Relaxed crystal structures

CdGeO3 (R-3), relaxed in r2SCAN+U:
{"group": "R-3", "cell": {"a": 5.111, "c": 15.016}, "sites": [["Cd", "6c", 0, 0, 0.1336], ["Ge", "6c", 0, 0, 0.3405], ["O", "18f", 0.0103, 0.3933, 0.929]]}
